Relaxed crystal structures

RbLaFe4As4 (P4/mmm), relaxed in r2SCAN:
{"group": "P4/mmm", "cell": {"a": 3.962, "c": 13.298}, "sites": [["Rb", "1a", 0, 0, 0], ["La", "1d", 0.5, 0.5, 0.5], ["Fe", "4i", 0, 0.5, 0.2717], ["As", "2g", 0, 0, 0.3787], ["As", "2h", 0.5, 0.5, 0.1679]]}

LaFe2As2 (I4/mmm), relaxed in r2SCAN:
{"group": "I4/mmm", "cell": {"a": 3.924, "c": 12.285}, "sites": [["La", "2a", 0, 0, 0], ["Fe", "4d", 0, 0.5, 0.25], ["As", "4e", 0, 0, 0.3654]]}

FeAs (Pnma), relaxed in r2SCAN:
{"group": "Pnma", "cell": {"a": 5.53, "b": 3.336, "c": 6.077}, "sites": [["Fe", "4c", 0.0041, 0.25, 0.2044], ["As", "4c", 0.2065, 0.25, 0.5744]]}

FeCoAs2 (P21/m), relaxed in r2SCAN:
{"group": "P2_1/m", "cell": {"a": 5.364, "b": 3.401, "c": 5.906, "beta": 90.68}, "sites": [["Fe", "2e", -0.0004, 0.25, 0.2012], ["Co", "2e", 0.4996, 0.25, 0.2971], ["As", "2e", 0.2085, 0.25, 0.5813], ["As", "2e", 0.6982, 0.25, 0.9157]]}

VFeAs2 (P21/m), relaxed in r2SCAN:
{"group": "P2_1/m", "cell": {"a": 5.649, "b": 3.423, "c": 6.309, "beta": 89.38}, "sites": [["Fe", "2e", 0.005, 0.25, 0.2084], ["V", "2e", 0.5044, 0.25, 0.2962], ["As", "2e", 0.2003, 0.25, 0.5788], ["As", "2e", 0.7147, 0.25, 0.9261]]}

MnFe3As4 (Pm), relaxed in r2SCAN:
{"group": "Pm", "cell": {"a": 5.574, "b": 3.417, "c": 6.176, "beta": 90.04}, "sites": [["Mn", "1a", 0.004, 0, 0.204], ["Fe", "1a", 0.5021, 0, 0.2907], ["Fe", "1b", 0.9911, 0.5, 0.7897], ["Fe", "1b", 0.4898, 0.5, 0.7055], ["As", "1a", 0.2087, 0, 0.5762], ["As", "1a", 0.7036, 0, 0.9168], ["As", "1b", 0.7814, 0.5, 0.4261], ["As", "1b", 0.294, 0.5, 0.068]]}

Fe4GeAs3 (Pm), relaxed in r2SCAN:
{"group": "Pm", "cell": {"a": 5.527, "b": 3.353, "c": 6.068, "beta": 90.06}, "sites": [["Fe", "1a", 0.004, 0, 0.204], ["Fe", "1a", 0.5081, 0, 0.3025], ["Fe", "1b", 0.9898, 0.5, 0.8092], ["Fe", "1b", 0.495, 0.5, 0.7083], ["Ge", "1a", 0.196, 0, 0.5799], ["As", "1a", 0.7032, 0, 0.929], ["As", "1b", 0.8047, 0.5, 0.434], ["As", "1b", 0.2939, 0.5, 0.0825]]}

TiFeAs (P-62m), relaxed in r2SCAN:
{"group": "P-62m", "cell": {"a": 6.434, "c": 3.493}, "sites": [["Ti", "3g", 0.5934, 0, 0.5], ["Fe", "3f", 0.2562, 0, 0], ["As", "2c", "1/3", "2/3", 0], ["As", "1b", 0, 0, 0.5]]}

Ti3Fe3GeAs2 (P-62m), relaxed in r2SCAN:
{"group": "P-62m", "cell": {"a": 6.481, "c": 3.461}, "sites": [["Ti", "3g", 0.5931, 0, 0.5], ["Fe", "3f", 0.2583, 0, 0], ["As", "2c", "1/3", "2/3", 0], ["Ge", "1b", 0, 0, 0.5]]}

Ti3Fe3SiAs2 (P-62m), relaxed in r2SCAN:
{"group": "P-62m", "cell": {"a": 6.42, "c": 3.442}, "sites": [["Ti", "3g", 0.5955, 0, 0.5], ["Fe", "3f", 0.249, 0, 0], ["As", "2c", "1/3", "2/3", 0], ["Si", "1b", 0, 0, 0.5]]}

Ti3Fe2CoAs3 (Amm2), relaxed in r2SCAN:
{"group": "Amm2", "cell": {"a": 3.565, "b": 11.053, "c": 6.278}, "sites": [["Ti", "2b", 0.5, 0, 0.593], ["Ti", "4e", 0.5, 0.2928, 0.7016], ["Co", "2a", 0, 0, 0.2536], ["Fe", "4d", 0, 0.127, 0.8788], ["As", "4d", 0, 0.337, 0.9965], ["As", "2b", 0.5, 0, 0.0115]]}

Ti3Fe3SiAs2 (P-62m), relaxed in PBE:
{"group": "P-62m", "cell": {"a": 6.411, "c": 3.436}, "sites": [["Ti", "3g", 0.5951, 0, 0.5], ["Fe", "3f", 0.2495, 0, 0], ["As", "2c", "1/3", "2/3", 0], ["Si", "1b", 0, 0, 0.5]]}
